Relaxed point defects in ThSn2O6 (C2/m)

Each is one defect in a periodic cell, named by the atoms that it adds and removes. Nearby atoms may have rearranged, and its site needn't be the most stable one. Unless it was free, the lattice is the bulk crystal's, which may come from another functional.

One O vacancy (O47Sn16Th8, charge +1, atomic moments summing to 0.7 μB), loosely relaxed in r2SCAN:
71
Lattice="-10.478 0 0.1233 3.586 -7.9141 -6.3265 -3.586 -7.9141 6.3265" pbc="T T T"
O 2.29 -7.914 -4.411
O -2.984 -9.915 -4.335
O -2.985 -5.918 -4.336
O -0.293 -9.908 -3.885
Sn 0.312 -7.915 -3.862
O -0.292 -5.922 -3.89
Sn -4.921 -9.893 -3.732
O -5.478 -7.913 -3.708
Sn -4.922 -5.934 -3.732
O -1.432 -3.964 -2.55
O -1.431 -11.865 -2.548
O -6.683 -9.886 -2.479
Sn -2.009 -9.892 -2.492
O -1.448 -7.914 -2.545
O -6.683 -5.942 -2.478
Sn -2.009 -5.937 -2.493
Sn -7.253 -11.853 -2.434
Sn -7.248 -7.914 -2.439
Sn -7.253 -3.974 -2.435
O -3.948 -9.877 -1.895
O -9.208 -7.913 -1.893
O -3.948 -5.948 -1.896
O -9.188 -11.816 -1.848
O -9.188 -4.012 -1.85
O -1.135 -9.892 -0.68
O -1.134 -5.939 -0.681
O -1.147 -13.834 -0.629
O -6.45 -11.825 -0.569
O -6.41 -7.915 -0.599
O -6.447 -4.002 -0.571
O -1.147 -1.998 -0.63
Th -5.317 -13.689 0.039
Th -0.012 -7.914 -0.009
Th -5.315 -2.137 0.039
Th -10.466 -11.858 0.12
Th -5.242 -9.849 0.069
Th -5.242 -5.978 0.068
Th -10.468 -3.97 0.118
O -4.101 -11.809 0.672
O -4.074 -7.912 0.731
O -4.1 -4.016 0.675
O -9.306 -13.833 0.751
O -9.338 -9.864 0.807
O -9.339 -5.959 0.808
O -9.307 -1.993 0.753
O -1.32 -11.839 1.932
O -1.319 -3.993 1.933
O -6.538 -9.869 2.038
O -1.263 -7.915 1.986
O -6.538 -5.962 2.038
Sn -3.264 -11.858 2.513
Sn -3.263 -3.971 2.515
Sn -8.478 -9.891 2.625
O -3.796 -9.88 2.603
Sn -3.203 -7.914 2.568
Sn -8.477 -5.936 2.625
O -3.796 -5.948 2.604
O -9.064 -11.861 2.662
O -9.027 -7.913 2.723
O -9.064 -3.966 2.663
Sn -5.562 -9.891 3.871
O -4.966 -7.915 3.857
Sn -5.562 -5.938 3.871
O -10.238 -9.908 3.968
Sn -10.754 -7.914 3.967
O -10.237 -5.919 3.971
O -7.509 -9.9 4.484
O -12.689 -7.913 4.546
O -7.509 -5.923 4.484
O -9.745 -7.916 5.779
Th -14.046 -7.914 6.448

One Th vacancy (O48Sn16Th7, charge -4), loosely relaxed in r2SCAN:
71
Lattice="-10.478 0 0.1233 3.586 -7.9141 -6.3265 -3.586 -7.9141 6.3265" pbc="T T T"
O -0.54 -7.909 -5.604
O -2.924 -9.793 -4.313
O 2.321 -7.913 -4.325
O -2.925 -6.035 -4.31
O -0.187 -9.878 -3.787
Sn 0.422 -7.911 -3.823
O -0.185 -5.946 -3.785
Sn -4.895 -9.878 -3.747
Sn -4.896 -5.944 -3.748
O -5.33 -7.911 -3.462
O -1.488 -11.845 -2.734
O -1.488 -3.98 -2.733
Sn -1.968 -9.881 -2.493
O -1.377 -7.913 -2.525
Sn -1.967 -5.943 -2.492
Sn -7.23 -11.875 -2.379
O -6.655 -9.902 -2.414
Sn -7.21 -7.911 -2.448
O -6.655 -5.922 -2.414
Sn -7.229 -3.949 -2.379
O -9.193 -11.822 -1.858
O -3.91 -9.92 -1.878
O -3.909 -5.902 -1.878
O -9.192 -3.999 -1.858
O -9.159 -7.909 -1.764
O -1.139 -9.907 -0.678
O -1.14 -5.923 -0.675
O -1.382 -13.558 -0.639
O -6.406 -7.913 -0.57
O -1.387 -2.27 -0.636
O -6.407 -11.868 -0.541
O -6.407 -3.958 -0.54
Th 0 -7.913 -0.002
Th -0.002 -3.839 -0.003
Th -5.241 -13.864 0.06
Th -10.477 -11.985 0.124
Th -5.24 -9.886 0.06
Th -5.24 -5.937 0.059
Th -5.238 -1.959 0.059
O -4.072 -11.866 0.66
O -4.074 -7.911 0.689
O -4.072 -3.955 0.66
O -9.093 -13.554 0.756
O -9.339 -9.901 0.795
O -9.341 -5.918 0.796
O -9.097 -2.265 0.758
O -1.32 -7.915 1.883
O -1.288 -11.825 1.978
O -6.57 -9.922 1.997
O -6.571 -5.905 1.997
O -1.286 -4.002 1.977
Sn -3.251 -11.875 2.499
O -3.825 -9.902 2.534
O -3.824 -5.922 2.533
Sn -3.25 -3.949 2.498
Sn -8.513 -9.881 2.612
O -9.103 -7.911 2.645
Sn -3.27 -7.912 2.568
Sn -8.513 -5.943 2.612
O -8.991 -11.844 2.853
O -8.992 -3.979 2.852
O -5.15 -7.913 3.582
O -10.294 -9.878 3.904
Sn -5.584 -9.88 3.868
Sn -10.901 -7.913 3.943
O -10.293 -5.946 3.906
Sn -5.583 -5.946 3.866
O -7.555 -9.789 4.43
O -12.8 -7.911 4.444
O -7.555 -6.03 4.431
O -9.939 -7.914 5.724

One Th vacancy (O48Sn16Th7, charge -3, atomic moments summing to 0.8 μB), loosely relaxed in r2SCAN:
71
Lattice="-10.478 0 0.1233 3.586 -7.9141 -6.3265 -3.586 -7.9141 6.3265" pbc="T T T"
O -0.543 -7.91 -5.598
O -2.942 -9.815 -4.314
O 2.31 -7.914 -4.331
O -2.942 -6.017 -4.312
O -0.203 -9.882 -3.777
Sn 0.414 -7.911 -3.817
O -0.201 -5.941 -3.774
Sn -4.901 -9.872 -3.732
Sn -4.9 -5.951 -3.73
O -5.346 -7.911 -3.494
O -1.483 -11.853 -2.684
O -1.486 -3.972 -2.687
Sn -1.972 -9.88 -2.496
Sn -7.22 -7.912 -2.453
O -1.385 -7.913 -2.52
Sn -1.971 -5.944 -2.494
Sn -7.23 -11.874 -2.387
O -6.653 -9.903 -2.426
O -6.653 -5.921 -2.426
Sn -7.229 -3.95 -2.387
O -9.19 -11.819 -1.852
O -3.909 -9.913 -1.877
O -3.909 -5.907 -1.875
O -9.19 -4.002 -1.853
O -9.165 -7.909 -1.762
O -1.143 -9.905 -0.674
O -1.144 -5.923 -0.672
O -1.349 -13.571 -0.635
O -6.404 -11.87 -0.551
O -6.4 -7.913 -0.585
O -1.354 -2.262 -0.636
O -6.406 -3.955 -0.55
Th -0.003 -11.922 -0.003
Th -0.001 -7.911 -0.001
Th -5.241 -13.867 0.06
Th -5.24 -9.88 0.06
Th -5.24 -5.943 0.06
Th -10.476 -3.901 0.122
Th -5.239 -1.957 0.059
O -4.074 -11.868 0.669
O -4.079 -7.911 0.705
O -4.075 -3.953 0.67
O -9.126 -13.563 0.755
O -9.336 -9.901 0.79
O -9.336 -5.919 0.793
O -9.129 -2.253 0.755
O -1.314 -7.915 1.881
O -1.29 -11.823 1.972
O -6.571 -9.917 1.994
O -6.57 -5.911 1.996
O -1.289 -4.005 1.971
Sn -3.25 -11.874 2.506
O -3.826 -9.903 2.546
O -3.827 -5.921 2.545
Sn -3.249 -3.95 2.506
Sn -8.508 -9.88 2.613
O -9.094 -7.911 2.64
Sn -3.259 -7.912 2.573
Sn -8.508 -5.944 2.616
O -8.994 -11.853 2.805
O -8.997 -3.971 2.802
O -5.134 -7.913 3.613
Sn -5.58 -9.874 3.849
O -10.278 -9.883 3.893
Sn -10.893 -7.913 3.937
Sn -5.578 -5.952 3.851
O -10.276 -5.942 3.897
O -7.538 -9.807 4.431
O -7.537 -6.008 4.434
O -12.789 -7.909 4.45
O -9.936 -7.914 5.718

One Sn vacancy (O48Sn15Th8, charge -4), loosely relaxed in r2SCAN:
71
Lattice="-10.478 0 0.1233 3.586 -7.9141 -6.3265 -3.586 -7.9141 6.3265" pbc="T T T"
Th 3.429 -7.914 -6.259
O -0.369 -7.912 -6.026
O -2.996 -9.804 -4.357
O 2.468 -7.917 -4.37
O -2.996 -6.027 -4.357
O -0.345 -9.922 -3.862
O -0.345 -5.903 -3.862
Sn -4.912 -9.873 -3.718
Sn -4.912 -5.953 -3.719
O -5.377 -7.913 -3.574
O -1.473 -11.884 -2.562
O -1.473 -3.943 -2.562
Sn -1.933 -9.84 -2.546
Sn -1.933 -5.987 -2.546
Sn -7.221 -11.878 -2.375
O -6.654 -9.907 -2.402
Sn -7.324 -7.914 -2.399
O -6.655 -5.921 -2.403
Sn -7.221 -3.95 -2.375
O -1.687 -7.914 -2.094
O -3.896 -9.995 -1.915
O -3.897 -5.828 -1.914
O -9.178 -11.873 -1.803
O -9.178 -3.952 -1.803
O -9.028 -7.915 -1.443
O -1.218 -13.827 -0.673
O -1.156 -10.015 -0.669
O -6.235 -7.914 -0.657
O -1.157 -5.814 -0.668
O -1.216 -2.003 -0.673
O -6.343 -11.917 -0.571
O -6.343 -3.913 -0.571
Th -0.103 -7.914 -0.143
Th -0.039 -11.882 0.011
Th -5.195 -9.905 -0.002
Th -5.196 -5.922 -0.002
Th -0.04 -3.945 0.009
Th -5.031 -13.953 0.168
Th -5.031 -1.874 0.166
O -3.979 -11.794 0.648
O -3.98 -4.029 0.649
O -4.034 -7.911 0.72
O -9.391 -13.859 0.802
O -9.388 -9.913 0.792
O -9.389 -5.91 0.793
O -9.392 -1.965 0.803
O -1.308 -11.896 1.986
O -6.558 -9.88 1.952
O -1.296 -7.915 1.971
O -6.558 -5.95 1.952
O -1.307 -3.933 1.987
Sn -3.268 -11.919 2.54
Sn -3.268 -3.907 2.54
O -9.051 -11.88 2.639
Sn -8.512 -9.894 2.577
O -3.793 -9.899 2.605
Sn -3.238 -7.913 2.562
Sn -8.511 -5.933 2.577
O -3.793 -5.927 2.605
O -9.051 -3.946 2.64
O -9.008 -7.913 2.718
O -10.299 -9.889 3.799
Sn -5.594 -9.903 3.805
O -5.066 -7.913 3.751
O -10.299 -5.939 3.8
Sn -5.594 -5.923 3.805
Sn -10.824 -7.914 3.955
O -7.53 -9.957 4.385
O -7.53 -5.866 4.385
O -12.785 -7.911 4.53
O -10.012 -7.915 5.778

One Sn vacancy (O48Sn15Th8, charge -3, atomic moments summing to 0.8 μB), loosely relaxed in r2SCAN:
71
Lattice="-10.478 0 0.1233 3.586 -7.9141 -6.3265 -3.586 -7.9141 6.3265" pbc="T T T"
Th 3.449 -7.913 -6.27
O -0.322 -7.912 -5.992
O -3.018 -9.829 -4.377
O 2.43 -7.917 -4.407
O -3.018 -6.003 -4.376
O -0.383 -9.931 -3.952
O -0.384 -5.895 -3.954
Sn -4.926 -9.874 -3.714
Sn -4.927 -5.953 -3.714
O -5.406 -7.913 -3.585
O -1.475 -11.878 -2.594
Sn -1.939 -9.841 -2.567
Sn -1.939 -5.986 -2.567
O -1.476 -3.95 -2.595
Sn -7.235 -11.868 -2.387
O -6.667 -9.902 -2.406
Sn -7.352 -7.914 -2.436
O -6.668 -5.926 -2.407
Sn -7.236 -3.959 -2.388
O -1.676 -7.914 -2.13
O -3.902 -9.976 -1.916
O -3.902 -5.846 -1.916
O -9.186 -11.843 -1.815
O -9.186 -3.981 -1.815
O -9.048 -7.913 -1.471
O -1.205 -13.805 -0.661
O -1.143 -10.016 -0.699
O -6.262 -7.913 -0.671
O -1.143 -5.813 -0.699
O -1.203 -2.026 -0.663
O -6.378 -11.883 -0.555
O -6.376 -3.945 -0.557
Th -0.103 -7.913 -0.137
Th -0.022 -11.873 0.019
Th -5.204 -9.861 0.007
Th -5.203 -5.965 0.007
Th -0.023 -3.955 0.019
Th -5.125 -13.793 0.15
Th -5.122 -2.033 0.152
O -4.005 -11.76 0.638
O -4.004 -4.063 0.639
O -4.037 -7.912 0.739
O -9.375 -13.854 0.797
O -9.391 -9.904 0.815
O -9.39 -5.92 0.815
O -9.375 -1.969 0.797
O -1.32 -11.881 1.978
O -6.552 -9.863 1.976
O -1.274 -7.915 1.991
O -6.552 -5.967 1.977
O -1.319 -3.95 1.978
Sn -3.275 -11.91 2.531
Sn -3.275 -3.916 2.532
Sn -8.505 -9.892 2.597
O -3.778 -9.892 2.623
Sn -3.209 -7.913 2.586
Sn -8.504 -5.934 2.598
O -3.779 -5.934 2.623
O -9.06 -11.877 2.651
O -9.06 -3.949 2.653
O -8.987 -7.913 2.755
Sn -5.583 -9.902 3.822
O -5.027 -7.914 3.801
Sn -5.583 -5.925 3.823
O -10.279 -9.902 3.865
O -10.277 -5.925 3.869
Sn -10.772 -7.914 3.962
O -7.523 -9.962 4.42
O -7.523 -5.86 4.42
O -12.721 -7.911 4.558
O -9.799 -7.916 5.746

One interstitial O atom (O49Sn16Th8, charge -2), loosely relaxed in r2SCAN:
73
Lattice="-10.478 0 0.1233 3.586 -7.9141 -6.3265 -3.586 -7.9141 6.3265" pbc="T T T"
O -0.439 -7.903 -5.607
O 2.27 -7.938 -4.371
O -2.96 -9.851 -4.308
O -2.978 -5.962 -4.348
Sn 0.329 -7.904 -3.761
O -0.244 -5.917 -3.754
Sn -4.89 -9.904 -3.702
O -0.233 -9.894 -3.688
O -5.471 -7.894 -3.713
Sn -4.922 -5.903 -3.749
O -1.449 -7.891 -2.569
O -1.488 -3.912 -2.578
Sn -1.985 -9.881 -2.465
O -6.705 -5.931 -2.472
Sn -2.023 -5.923 -2.515
Sn -7.283 -3.927 -2.476
O -6.661 -9.887 -2.423
Sn -7.236 -7.924 -2.428
Sn -7.19 -11.889 -2.275
O -1.507 -11.835 -2.243
O -9.185 -11.689 -1.886
O -3.924 -9.733 -1.858
O -3.964 -5.875 -1.908
O -9.223 -3.917 -1.865
O -9.175 -7.855 -1.815
O -0.886 -1.755 -0.967
O -1.12 -13.926 -0.659
O -1.206 -5.954 -0.693
O -6.323 -3.861 -0.739
O -1.175 -9.771 -0.609
O -6.454 -7.933 -0.575
O -6.421 -11.851 -0.447
Th -0.054 -11.828 -0.114
Th -5.223 -13.906 0.032
Th -5.4 -5.917 0.021
Th -0.357 -3.845 -0.036
Th -10.404 -15.788 0.149
Th -5.192 -9.872 0.068
Th -4.988 -2.086 0.148
Th -10.457 -7.836 0.162
O -2.562 -3.177 0.448
O -9.284 -13.79 0.722
O -4.073 -11.897 0.666
O -9.326 -9.872 0.7
O -4.112 -7.791 0.692
O -9.393 -5.813 0.829
O -9.475 -2.06 0.905
O -4.777 -4.118 1.213
O -1.331 -11.922 1.877
O -6.585 -9.877 1.93
O -1.304 -7.812 1.957
O -6.598 -5.988 2.012
O -11.531 -4.36 2.25
Sn -3.063 -3.914 2.312
O -3.824 -9.851 2.425
Sn -3.268 -11.849 2.508
Sn -8.532 -9.88 2.537
Sn -3.244 -7.837 2.518
O -9.067 -11.859 2.606
O -9.077 -7.885 2.589
Sn -8.513 -5.905 2.635
O -3.668 -5.853 2.754
O -8.862 -3.95 3.015
O -10.367 -9.88 3.615
O -5.074 -7.845 3.583
Sn -5.594 -9.813 3.737
Sn -5.545 -5.872 3.819
Sn -10.796 -7.931 3.94
O -10.172 -5.978 4.09
O -7.53 -9.843 4.354
O -12.738 -7.926 4.503
O -7.474 -6.029 4.468
O -9.894 -8.075 5.737

One interstitial O atom (O49Sn16Th8, charge -1, atomic moments summing to 0.9 μB), loosely relaxed in r2SCAN:
73
Lattice="-10.478 0 0.1233 3.586 -7.9141 -6.3265 -3.586 -7.9141 6.3265" pbc="T T T"
O -0.465 -7.898 -5.601
O 2.267 -7.933 -4.381
O -2.947 -9.87 -4.311
O -2.967 -5.937 -4.342
Sn 0.329 -7.89 -3.765
Sn -4.914 -5.91 -3.757
Sn -4.886 -9.897 -3.727
O -0.218 -9.872 -3.674
O -5.472 -7.898 -3.732
O -0.241 -5.91 -3.743
O -6.656 -9.886 -2.457
Sn -1.986 -9.876 -2.463
O -1.441 -7.887 -2.54
O -6.687 -5.939 -2.466
Sn -2.017 -5.92 -2.503
Sn -7.26 -3.93 -2.459
O -1.462 -3.919 -2.537
O -1.411 -11.837 -2.37
Sn -7.236 -7.928 -2.439
Sn -7.181 -11.877 -2.324
O -3.928 -9.781 -1.874
O -3.958 -5.904 -1.91
O -9.148 -11.727 -1.823
O -9.171 -7.856 -1.816
O -9.205 -3.926 -1.841
O -1.043 -1.838 -0.8
O -1.197 -5.939 -0.671
O -6.347 -3.904 -0.696
O -1.149 -13.885 -0.634
O -1.187 -9.809 -0.609
O -6.446 -7.951 -0.587
O -6.386 -11.853 -0.499
Th -0.043 -11.838 -0.069
Th -5.22 -13.88 0.035
Th -5.379 -5.959 -0.005
Th -0.207 -3.905 -0.05
Th -10.433 -15.791 0.132
Th -5.191 -9.886 0.073
Th -10.47 -7.864 0.149
Th -5.078 -2.034 0.1
O -2.818 -3.125 0.336
O -9.301 -13.803 0.727
O -4.06 -11.883 0.68
O -9.334 -9.875 0.711
O -4.121 -7.823 0.714
O -9.381 -5.819 0.802
O -9.421 -2.045 0.84
O -4.606 -4.116 1.103
O -1.323 -11.899 1.912
O -6.566 -9.895 1.949
O -1.31 -7.839 1.952
O -6.557 -5.959 2.007
O -11.637 -4.164 2.185
Sn -3.26 -11.849 2.524
Sn -8.519 -9.873 2.537
O -3.825 -9.864 2.494
Sn -3.246 -7.862 2.534
Sn -3.144 -3.906 2.473
O -9.061 -11.86 2.611
O -9.075 -7.88 2.564
Sn -8.489 -5.911 2.613
O -3.666 -5.887 2.777
O -8.918 -3.95 2.886
O -10.316 -9.877 3.698
O -5.037 -7.872 3.696
Sn -5.601 -9.835 3.78
Sn -5.539 -5.888 3.834
Sn -10.8 -7.92 3.923
O -10.199 -5.955 3.995
O -7.546 -9.798 4.352
O -7.479 -5.985 4.448
O -12.739 -7.967 4.512
O -9.912 -7.994 5.727

One interstitial Th atom (O48Sn16Th9, charge +4), loosely relaxed in r2SCAN:
73
Lattice="-10.478 0 0.1233 3.586 -7.9141 -6.3265 -3.586 -7.9141 6.3265" pbc="T T T"
O -0.64 -8.161 -5.503
O 2.159 -8.193 -4.537
O -2.906 -5.982 -4.213
O -2.855 -9.901 -4.1
O -5.467 -7.937 -3.777
O -0.267 -5.921 -3.831
Sn -4.828 -5.924 -3.655
Sn -4.841 -9.89 -3.631
Sn 0.247 -7.829 -3.633
O -0.039 -9.893 -3.464
O -6.67 -5.98 -2.621
O -1.377 -3.933 -2.551
Sn -7.224 -11.853 -2.5
O -6.648 -9.893 -2.498
Sn -7.222 -7.932 -2.5
Sn -7.229 -4.026 -2.53
O -1.407 -11.905 -2.35
O -1.407 -7.88 -2.355
Sn -1.967 -5.88 -2.365
Sn -1.941 -9.892 -2.293
O -9.153 -3.987 -1.934
O -9.097 -12.043 -1.843
O -3.917 -9.888 -1.8
O -9.098 -7.739 -1.844
O -3.915 -5.879 -1.786
O -6.393 -11.898 -0.661
O -6.399 -7.89 -0.657
O -0.835 -1.977 -0.699
O -0.959 -13.953 -0.622
O -0.958 -5.836 -0.623
O -6.623 -4.102 -0.594
O -1.055 -9.895 -0.532
Th -5.308 -9.889 0.038
Th -6.218 -1.977 0.033
Th -10.088 -15.705 0.12
Th -5.298 -13.795 0.111
Th -10.352 -11.846 0.149
Th -10.355 -7.94 0.148
Th -5.299 -5.988 0.105
Th -10.091 -4.079 0.115
Th -2.751 -1.982 0.473
O -8.688 -1.974 0.624
O -4.143 -11.87 0.67
O -4.143 -7.909 0.67
O -9.125 -13.774 0.789
O -9.124 -6.008 0.786
O -4.223 -3.712 0.824
O -9.24 -9.89 0.85
O -1.427 -3.678 1.788
O -1.288 -11.917 1.86
O -1.289 -7.871 1.856
O -6.56 -9.897 2.03
O -6.493 -5.889 2.115
Sn -3.231 -11.877 2.443
Sn -3.229 -7.906 2.441
O -3.742 -9.892 2.477
O -3.854 -5.949 2.498
O -9.053 -3.93 2.547
O -8.996 -11.853 2.735
Sn -8.443 -9.892 2.716
O -8.995 -7.93 2.737
Sn -8.415 -5.945 2.67
Sn -3.339 -4.042 2.697
Sn -5.433 -9.894 3.705
O -10.259 -5.889 3.696
O -4.964 -7.94 3.769
Sn -10.819 -7.843 3.792
O -10.287 -9.891 3.923
Sn -5.55 -5.991 3.961
O -12.742 -7.879 4.393
O -7.502 -5.989 4.539
O -7.339 -9.889 4.622
O -10.21 -7.765 5.727

One interstitial Sn atom (O48Sn17Th8, charge +4), loosely relaxed in r2SCAN:
73
Lattice="-10.478 0 0.1233 3.586 -7.9141 -6.3265 -3.586 -7.9141 6.3265" pbc="T T T"
O -0.306 -8.365 -5.545
O 2.179 -8.267 -4.454
O -2.88 -9.895 -4.279
O -2.953 -5.93 -4.255
O -0.304 -5.913 -3.87
O -5.498 -7.923 -3.76
Sn -4.868 -9.891 -3.745
Sn -4.889 -5.923 -3.7
Sn 0.266 -7.796 -3.605
O 0.09 -9.892 -3.406
O -6.709 -5.976 -2.595
O -1.456 -11.897 -2.468
O -1.456 -7.886 -2.468
Sn -7.237 -4.004 -2.478
O -1.396 -3.929 -2.493
Sn -7.209 -11.844 -2.433
O -6.635 -9.892 -2.434
Sn -2 -9.892 -2.407
Sn -7.208 -7.939 -2.432
Sn -2.032 -5.876 -2.403
O -3.949 -9.891 -1.902
O -9.163 -3.989 -1.876
O -9.103 -12.094 -1.811
O -9.103 -7.687 -1.811
O -3.971 -5.902 -1.827
O -1.073 -13.888 -0.636
O -6.384 -11.901 -0.601
O -1.132 -9.894 -0.622
O -6.387 -7.883 -0.598
O -1.073 -5.899 -0.636
O -6.44 -4.076 -0.602
O -1.23 -1.98 -0.566
Th -5.651 -1.977 -0.111
Th -10.232 -15.714 0.106
Th -5.28 -13.76 0.099
Th -5.252 -9.891 0.052
Th -5.281 -6.023 0.097
Th -10.234 -4.071 0.106
Th -10.448 -11.842 0.156
Th -10.449 -7.941 0.156
O -4.102 -11.844 0.682
O -4.102 -7.936 0.682
O -9.186 -1.977 0.684
O -9.233 -13.804 0.763
O -9.303 -9.891 0.773
O -9.233 -5.977 0.764
O -3.895 -3.5 0.781
Sn -2.466 -1.977 0.976
O -1.324 -11.886 1.909
O -1.325 -7.899 1.91
O -1.409 -3.607 1.87
O -6.568 -9.894 2.005
O -6.54 -5.939 2.071
Sn -3.257 -11.845 2.499
Sn -3.257 -7.938 2.5
O -3.891 -5.955 2.458
Sn -8.492 -9.891 2.614
O -3.826 -9.891 2.591
Sn -8.476 -5.946 2.626
O -9.084 -3.944 2.567
O -9.065 -11.858 2.657
O -9.066 -7.924 2.656
Sn -3.32 -4.072 2.721
O -10.296 -5.893 3.73
Sn -5.602 -9.892 3.804
Sn -10.824 -7.864 3.849
O -4.982 -7.941 3.833
O -10.3 -9.891 3.916
Sn -5.617 -5.993 3.924
O -7.53 -9.889 4.493
O -12.749 -7.88 4.451
O -7.556 -5.964 4.499
O -10.023 -7.794 5.723

One interstitial Sn atom (O48Sn17Th8, charge +2), loosely relaxed in r2SCAN:
73
Lattice="-10.478 0 0.1233 3.586 -7.9141 -6.3265 -3.586 -7.9141 6.3265" pbc="T T T"
O -0.702 -7.914 -5.466
O 2.174 -8.195 -4.502
O -2.905 -9.897 -4.247
O -2.94 -5.928 -4.219
Sn -4.86 -9.891 -3.71
O -5.476 -7.902 -3.747
Sn 0.214 -7.847 -3.675
Sn -4.869 -5.911 -3.669
O -0.248 -5.897 -3.697
O -0.162 -9.891 -3.475
O -6.706 -5.957 -2.563
Sn -7.231 -11.851 -2.462
O -6.657 -9.892 -2.518
Sn -7.231 -7.932 -2.462
Sn -7.227 -3.969 -2.478
O -1.424 -3.923 -2.537
O -1.455 -11.91 -2.37
Sn -1.991 -9.891 -2.377
O -1.458 -7.875 -2.37
Sn -1.997 -5.873 -2.369
O -9.139 -11.977 -1.856
O -3.946 -9.891 -1.868
O -9.141 -7.805 -1.854
O -9.158 -3.943 -1.897
O -3.95 -5.878 -1.806
O -0.854 -1.978 -0.763
O -1.034 -13.933 -0.599
O -6.414 -11.86 -0.629
O -1.153 -9.894 -0.563
O -6.416 -7.925 -0.629
O -1.035 -5.855 -0.597
O -6.518 -4.005 -0.595
Th -5.483 -1.978 -0.003
Th -10.14 -15.72 0.125
Th -5.325 -13.822 0.11
Th -10.444 -11.85 0.132
Th -5.265 -9.892 0.051
Th -10.447 -7.934 0.131
Th -5.326 -5.961 0.105
Th -10.145 -4.063 0.123
O -4.124 -11.888 0.683
O -4.124 -7.893 0.681
O -9.136 -1.977 0.734
Sn -2.358 -1.977 0.667
O -9.165 -13.773 0.763
O -9.299 -9.89 0.774
O -9.166 -6.007 0.764
O -4.286 -3.947 0.857
O -1.411 -3.678 1.82
O -1.31 -11.884 1.9
O -1.31 -7.903 1.902
O -6.561 -9.892 1.982
O -6.526 -5.941 2.106
Sn -3.257 -11.862 2.484
O -3.81 -9.892 2.5
Sn -3.258 -7.921 2.483
Sn -8.474 -9.892 2.615
O -3.835 -5.971 2.625
O -9.064 -3.966 2.581
Sn -3.369 -4.022 2.649
O -9.047 -11.859 2.661
O -9.049 -7.924 2.658
Sn -8.455 -5.958 2.657
Sn -5.546 -9.893 3.767
O -5.012 -7.947 3.786
O -10.29 -5.912 3.763
O -10.249 -9.891 3.897
Sn -10.814 -7.9 3.851
Sn -5.583 -5.997 3.956
O -12.746 -7.918 4.429
O -7.479 -9.892 4.46
O -7.536 -5.988 4.52
O -10.105 -7.866 5.734

One interstitial Sn atom (O48Sn17Th8, charge +3, atomic moments summing to 0.9 μB), loosely relaxed in r2SCAN:
73
Lattice="-10.478 0 0.1233 3.586 -7.9141 -6.3265 -3.586 -7.9141 6.3265" pbc="T T T"
O -0.482 -8.171 -5.519
O 2.172 -8.229 -4.464
O -2.889 -9.897 -4.261
O -2.946 -5.948 -4.248
O -5.484 -7.918 -3.751
O -0.286 -5.912 -3.82
Sn -4.862 -9.891 -3.72
Sn -4.879 -5.919 -3.69
Sn 0.252 -7.826 -3.628
O -0.031 -9.891 -3.422
O -6.706 -5.967 -2.593
Sn -7.241 -3.997 -2.478
O -1.416 -3.933 -2.536
O -1.45 -11.906 -2.418
Sn -7.214 -11.849 -2.44
O -6.635 -9.892 -2.443
Sn -1.983 -9.892 -2.396
Sn -7.215 -7.934 -2.44
O -1.453 -7.878 -2.417
Sn -2.013 -5.879 -2.394
O -3.936 -9.891 -1.883
O -9.168 -3.983 -1.881
O -9.115 -12.05 -1.818
O -9.116 -7.732 -1.817
O -3.959 -5.887 -1.822
O -1.03 -1.98 -0.68
O -1.059 -13.916 -0.621
O -6.376 -11.907 -0.612
O -1.144 -9.894 -0.587
O -6.378 -7.877 -0.612
O -1.06 -5.871 -0.62
O -6.484 -4.063 -0.596
Th -5.642 -1.978 -0.076
Th -5.258 -9.892 0.042
Th -10.201 -15.725 0.129
Th -5.265 -13.8 0.115
Th -10.451 -11.848 0.145
Th -10.453 -7.936 0.144
Th -5.266 -5.983 0.112
Th -10.205 -4.06 0.127
O -4.103 -11.86 0.678
O -4.103 -7.921 0.677
O -9.135 -1.977 0.702
O -9.213 -13.79 0.768
O -9.305 -9.89 0.781
O -9.215 -5.991 0.77
O -4.064 -3.688 0.804
Sn -2.493 -1.976 0.779
O -1.32 -11.882 1.907
O -1.32 -7.902 1.908
O -1.413 -3.646 1.86
O -6.569 -9.892 1.996
O -6.532 -5.922 2.078
Sn -3.259 -11.854 2.494
O -3.816 -9.891 2.548
Sn -3.259 -7.928 2.494
O -3.872 -5.955 2.505
Sn -8.486 -9.891 2.624
Sn -8.465 -5.951 2.637
O -9.071 -3.951 2.576
O -9.056 -11.856 2.67
O -9.057 -7.926 2.668
Sn -3.331 -4.042 2.696
O -10.291 -5.903 3.736
Sn -5.573 -9.892 3.783
Sn -10.828 -7.872 3.85
O -5.002 -7.937 3.789
O -10.29 -9.892 3.92
Sn -5.598 -5.99 3.931
O -12.756 -7.883 4.446
O -7.501 -9.889 4.501
O -7.544 -5.979 4.504
O -10.069 -7.808 5.73
